Relaxed structures: P2/c InTaO4(010) on Fdd2 PtF4(010)

2 cells of InTaO4(010) on 2 of PtF4(010), with [001] along [101]; the film is strained by +4.3% and −1.9% in the plane and −0.7% along its normal. The learned potential PET-MAD placed the film on the substrate, for up to three pairs of terminations. DFT then relaxed up to 6 Å on each side of the interface, with the rest of the substrate held and the rest of the film rigid, and the same atoms of each slab alone.

The interface (64 F, 16 In, 64 O, 16 Pt and 16 Ta atoms), relaxed in r2SCAN+rVV10:
176
Lattice="5.3833 0 0 -0.3049 9.4936 0 0 0 56" pbc="T T F"
F 4.389 0.102 6.554
F 1.545 4.849 6.554
F 1.577 0.105 7.245
F 4.116 4.852 7.245
Pt 5.345 0.374 8.142
Pt 2.501 5.121 8.142
F 2.269 3.351 8.687
F 4.808 8.098 8.687
F 3.581 0.845 9.029
F 0.737 5.592 9.029
F 4.91 3.162 9.677
F 2.066 7.909 9.677
F 0.951 0.809 9.836
F 3.49 5.556 9.836
Pt 2.667 0.053 10.575
Pt 5.206 4.8 10.575
F 1.454 4.2 11.3
F 3.993 8.947 11.3
F 2.901 1.873 11.436
F 0.057 6.619 11.436
F 0.171 1.864 12.203
F 4.185 4.224 12.156
F 2.71 6.611 12.203
F 1.341 8.971 12.156
Pt 3.946 2.399 13.012
Pt 1.102 7.145 13.012
F 3.625 0.72 13.814
F 2.211 3.076 13.825
F 0.781 5.466 13.814
F 4.75 7.823 13.825
F 0.933 0.72 14.608
F 4.902 3.076 14.597
F 3.472 5.466 14.608
F 2.058 7.823 14.597
Pt 1.254 2.399 15.41
Pt 3.794 7.145 15.41
F 2.887 1.89 16.213
F 1.476 4.248 16.224
F 0.042 6.637 16.213
F 4.015 8.995 16.224
F 0.206 1.875 16.996
F 4.156 4.263 17.007
F 2.746 6.622 16.996
F 1.312 9.01 17.007
Pt 5.368 0.025 17.809
Pt 2.524 4.772 17.809
F 3.633 0.702 18.622
F 2.203 3.093 18.612
F 0.789 5.449 18.622
F 4.742 7.84 18.612
F 0.941 0.702 19.395
F 4.894 3.093 19.405
F 3.48 5.449 19.395
F 2.05 7.84 19.405
Pt 2.676 0.025 20.208
Pt 5.216 4.772 20.208
F 2.928 1.885 20.983
F 1.445 4.248 20.995
F 3.975 8.975 21.017
F 0.089 6.565 21.13
F 1.366 8.907 21.811
F 4.274 4.202 21.858
F 0.17 1.668 22.038
F 2.691 6.424 22.206
Pt 3.908 2.395 22.616
Pt 1.061 7.149 22.799
F 2.171 3.265 23.099
F 4.587 7.779 23.275
F 3.334 0.667 23.361
F 0.419 5.504 23.765
F 4.789 2.876 24.29
F 2.009 7.815 24.463
Pt 1.154 3.853 24.717
Pt 3.799 8.868 24.719
F 0.339 0.305 24.855
F 2.685 4.825 25.228
F 1.782 2.281 25.505
F 3.435 0.493 26.12
F 4.404 7.691 26.069
F 0.061 4.335 26.188
O 0.438 1.196 27.915
O 2.336 3.554 27.918
O 2.131 8.268 27.939
O 0.206 6.023 27.978
In 3.83 9.471 28.224
In 3.994 4.742 28.264
Ta 1.381 2.364 29.007
Ta 1.208 7.141 29.071
O 3.059 1.324 29.43
O 5.09 3.411 29.445
O 2.885 6.073 29.464
O 4.903 8.187 29.491
O 0.395 1.365 30.672
O 2.365 3.372 30.674
O 0.205 6.101 30.711
O 2.185 8.12 30.708
Ta 4.063 2.358 31.003
Ta 3.896 7.11 31.03
In 1.285 4.727 31.927
In 1.127 9.492 31.936
O 3.296 1.125 32.214
O 4.818 3.594 32.221
O 3.127 5.869 32.234
O 4.662 8.349 32.239
O 0.587 1.125 33.626
O 2.13 3.6 33.626
O 0.434 5.872 33.626
O 1.977 8.347 33.626
In 3.974 4.735 33.91
In 3.822 9.482 33.91
Ta 1.359 2.362 34.835
Ta 1.207 7.109 34.835
O 3.058 1.341 35.179
O 5.038 3.38 35.177
O 2.905 6.087 35.179
O 4.886 8.127 35.177
O 0.365 1.341 36.405
O 2.347 3.379 36.407
O 0.213 6.088 36.405
O 2.194 8.126 36.407
Ta 4.05 2.363 36.749
Ta 3.898 7.11 36.749
In 1.282 4.737 37.675
In 1.13 9.484 37.675
O 3.28 1.124 37.958
O 4.823 3.6 37.958
O 3.127 5.871 37.958
O 4.671 8.346 37.958
O 0.587 1.125 39.365
O 2.13 3.6 39.365
O 0.434 5.872 39.365
O 1.977 8.347 39.365
In 3.974 4.735 39.649
In 3.822 9.482 39.649
Ta 1.359 2.362 40.574
Ta 1.207 7.109 40.574
O 3.058 1.341 40.918
O 5.038 3.38 40.916
O 2.905 6.087 40.918
O 4.886 8.127 40.916
O 0.365 1.341 42.144
O 2.347 3.379 42.146
O 0.213 6.088 42.144
O 2.194 8.126 42.146
Ta 4.05 2.363 42.488
Ta 3.898 7.11 42.488
In 1.282 4.737 43.414
In 1.13 9.484 43.414
O 3.28 1.124 43.697
O 4.823 3.6 43.697
O 3.127 5.871 43.697
O 4.671 8.346 43.697
O 0.588 1.125 45.085
O 2.131 3.602 45.084
O 0.436 5.872 45.085
O 1.979 8.349 45.084
In 3.975 4.738 45.401
In 3.823 9.485 45.401
Ta 1.358 2.365 46.269
Ta 1.205 7.112 46.269
O 3.043 1.343 46.648
O 5.058 3.384 46.645
O 2.89 6.09 46.648
O 4.905 8.131 46.645
O 0.315 1.329 47.846
O 2.398 3.399 47.845
O 0.163 6.075 47.846
O 2.246 8.146 47.845
Ta 4.048 2.363 48.307
Ta 3.896 7.109 48.307
In 1.28 4.737 48.913
In 1.128 9.483 48.913
O 3.062 1.212 49.419
O 5.032 3.517 49.418
O 2.91 5.959 49.419
O 4.879 8.264 49.418

The strained slab of P2/c InTaO4(010) alone (16 In, 64 O and 16 Ta atoms), relaxed in r2SCAN+rVV10:
96
Lattice="5.3833 0 0 -0.3049 9.4936 0 0 0 34.56" pbc="T T F"
O 0.368 1.199 6.515
O 2.329 3.5 6.516
O 0.216 5.946 6.515
O 2.176 8.247 6.516
In 3.964 4.723 7.009
In 3.812 9.47 7.009
Ta 1.349 2.349 7.629
Ta 1.196 7.096 7.629
O 2.999 1.31 8.097
O 5.082 3.39 8.097
O 2.847 6.056 8.097
O 4.93 8.137 8.097
O 0.344 1.329 9.287
O 2.357 3.371 9.288
O 0.191 6.076 9.287
O 2.204 8.118 9.288
Ta 4.041 2.35 9.665
Ta 3.889 7.097 9.665
In 1.274 4.724 10.543
In 1.122 9.471 10.542
O 3.273 1.113 10.856
O 4.812 3.587 10.855
O 3.12 5.86 10.856
O 4.66 8.334 10.855
O 0.579 1.113 12.245
O 2.122 3.587 12.245
O 0.426 5.859 12.245
O 1.97 8.334 12.245
In 3.967 4.723 12.529
In 3.814 9.469 12.529
Ta 1.351 2.35 13.454
Ta 1.199 7.097 13.454
O 3.05 1.328 13.798
O 5.031 3.367 13.796
O 2.897 6.075 13.798
O 4.878 8.114 13.796
O 0.358 1.329 15.024
O 2.339 3.366 15.026
O 0.205 6.076 15.024
O 2.187 8.113 15.026
Ta 4.043 2.351 15.368
Ta 3.89 7.097 15.368
In 1.275 4.725 16.294
In 1.122 9.472 16.294
O 3.272 1.112 16.577
O 4.816 3.587 16.577
O 3.12 5.859 16.577
O 4.663 8.334 16.577
O 0.579 1.113 17.984
O 2.122 3.587 17.984
O 0.426 5.859 17.984
O 1.97 8.334 17.984
In 3.967 4.723 18.268
In 3.814 9.469 18.268
Ta 1.351 2.35 19.193
Ta 1.199 7.097 19.193
O 3.05 1.328 19.537
O 5.031 3.367 19.535
O 2.897 6.075 19.537
O 4.878 8.114 19.535
O 0.358 1.329 20.763
O 2.339 3.366 20.765
O 0.205 6.076 20.763
O 2.187 8.113 20.765
Ta 4.043 2.351 21.107
Ta 3.89 7.097 21.107
In 1.275 4.725 22.033
In 1.122 9.472 22.033
O 3.272 1.112 22.316
O 4.816 3.587 22.316
O 3.12 5.859 22.316
O 4.663 8.334 22.316
O 0.581 1.113 23.704
O 2.123 3.59 23.703
O 0.428 5.86 23.704
O 1.971 8.336 23.703
In 3.967 4.725 24.02
In 3.815 9.472 24.02
Ta 1.35 2.353 24.888
Ta 1.198 7.1 24.888
O 3.035 1.331 25.267
O 5.05 3.372 25.264
O 2.882 6.077 25.267
O 4.898 8.118 25.264
O 0.307 1.316 26.465
O 2.39 3.387 26.464
O 0.155 6.063 26.465
O 2.238 8.134 26.464
Ta 4.04 2.35 26.926
Ta 3.888 7.097 26.926
In 1.273 4.724 27.532
In 1.12 9.471 27.532
O 3.054 1.2 28.038
O 5.024 3.505 28.037
O 2.902 5.947 28.038
O 4.872 8.251 28.037
